Relaxed structures from a DFT study of these cases:
- (dimethylamino)trimethylsilane adsorbed on bare TiC(100)
- the reaction SiMe3(NMe2) → C5H14NSi* + H* (by C-H scission; SiMe3(NMe2) = (dimethylamino)trimethylsilane) on bare TiC(100)
- the reaction SiMe3(NMe2) → SiMe3* + NMe2* (SiMe3(NMe2) = (dimethylamino)trimethylsilane) on bare TiC(100)

They can include metastable forms and reference structures, such as a clean host or a free molecule. Learned potentials proposed many of the starting structures, and made any amorphous part.

A slab (C57H15NSiTi52), relaxed in r2SCAN+rVV10 with the first 52 atoms held:
126
Lattice="11.0156 0 0 0 11.0156 0 0 0 27.5" pbc="T T F"
C 0 0 6
Ti 2.118 0.424 6
C 4.237 0.847 6
Ti 6.355 1.271 6
C 8.474 1.695 6
Ti 10.592 2.118 6
C 1.695 2.542 6
Ti 3.813 2.966 6
C 5.932 3.389 6
Ti 8.05 3.813 6
C 10.168 4.237 6
Ti 1.271 4.66 6
C 3.389 5.084 6
Ti 5.508 5.508 6
C 7.626 5.932 6
Ti 9.745 6.355 6
C 0.847 6.779 6
Ti 2.966 7.203 6
C 5.084 7.626 6
Ti 7.203 8.05 6
C 9.321 8.474 6
Ti 0.424 8.897 6
C 2.542 9.321 6
Ti 4.66 9.745 6
C 6.779 10.168 6
Ti 8.897 10.592 6
Ti 0 0 8.16
C 2.118 0.424 8.16
Ti 4.237 0.847 8.16
C 6.355 1.271 8.16
Ti 8.474 1.695 8.16
C 10.592 2.118 8.16
Ti 1.695 2.542 8.16
C 3.813 2.966 8.16
Ti 5.932 3.389 8.16
C 8.05 3.813 8.16
Ti 10.168 4.237 8.16
C 1.271 4.66 8.16
Ti 3.389 5.084 8.16
C 5.508 5.508 8.16
Ti 7.626 5.932 8.16
C 9.745 6.355 8.16
Ti 0.847 6.779 8.16
C 2.966 7.203 8.16
Ti 5.084 7.626 8.16
C 7.203 8.05 8.16
Ti 9.321 8.474 8.16
C 0.424 8.897 8.16
Ti 2.542 9.321 8.16
C 4.66 9.745 8.16
Ti 6.779 10.168 8.16
C 8.897 10.592 8.16
C 11.014 0.013 10.331
Ti 2.118 0.427 10.301
C 4.239 0.85 10.317
Ti 6.347 1.269 10.288
C 8.482 1.694 10.338
Ti 10.595 2.108 10.298
C 1.687 2.54 10.337
Ti 3.817 2.965 10.288
C 5.926 3.388 10.315
Ti 8.053 3.812 10.309
Ti 1.268 4.657 10.309
C 3.394 5.085 10.313
Ti 5.497 5.507 10.281
C 7.632 5.934 10.322
Ti 9.747 6.338 10.29
C 0.84 6.78 10.32
Ti 2.977 7.207 10.28
C 5.081 7.628 10.314
Ti 7.199 8.052 10.293
C 9.322 8.462 10.335
Ti 0.426 8.897 10.293
C 2.546 9.323 10.312
Ti 4.662 9.747 10.288
C 6.777 10.172 10.316
Ti 8.897 10.603 10.296
C 10.167 4.239 10.353
Ti 4.239 0.844 12.393
Ti 8.422 1.694 12.405
Ti 1.741 2.555 12.407
Ti 5.922 3.388 12.383
Ti 3.394 5.086 12.381
Ti 7.55 5.934 12.369
Ti 0.917 6.809 12.368
Ti 5.081 7.638 12.39
Ti 9.301 8.524 12.38
Ti 2.561 9.328 12.378
Ti 6.769 10.169 12.387
Ti 0.018 10.972 12.418
C 2.142 0.418 12.497
C 6.352 1.274 12.505
C 3.814 2.969 12.503
C 8.021 3.81 12.479
Ti 10.165 4.246 12.463
C 1.297 4.668 12.478
C 5.503 5.514 12.502
C 2.971 7.209 12.499
C 7.187 8.061 12.493
C 0.436 8.901 12.481
C 4.661 9.747 12.498
C 8.881 10.575 12.503
C 10.59 2.121 12.682
C 9.741 6.371 12.738
N 9.862 5.761 14.108
Si 10.657 1.816 14.537
H 7.82 5.272 14.483
H 0.921 6.092 14.478
H 0.393 10.258 14.507
C 8.635 5.868 14.92
C 10.957 6.316 14.925
H 8.181 1.699 15.029
H 2.04 2.514 14.979
H 8.33 6.914 15.04
C 10.905 0.009 15.111
H 10.834 7.396 15.072
H 0.928 3.839 15.307
C 9.049 2.246 15.421
C 1.045 2.76 15.375
H 8.808 3.306 15.38
H 9.94 10.61 15.404
H 8.81 5.431 15.905
H 10.97 5.822 15.899
H 0.524 0.098 15.999
H 1.067 2.474 16.432
H 9.148 1.945 16.47
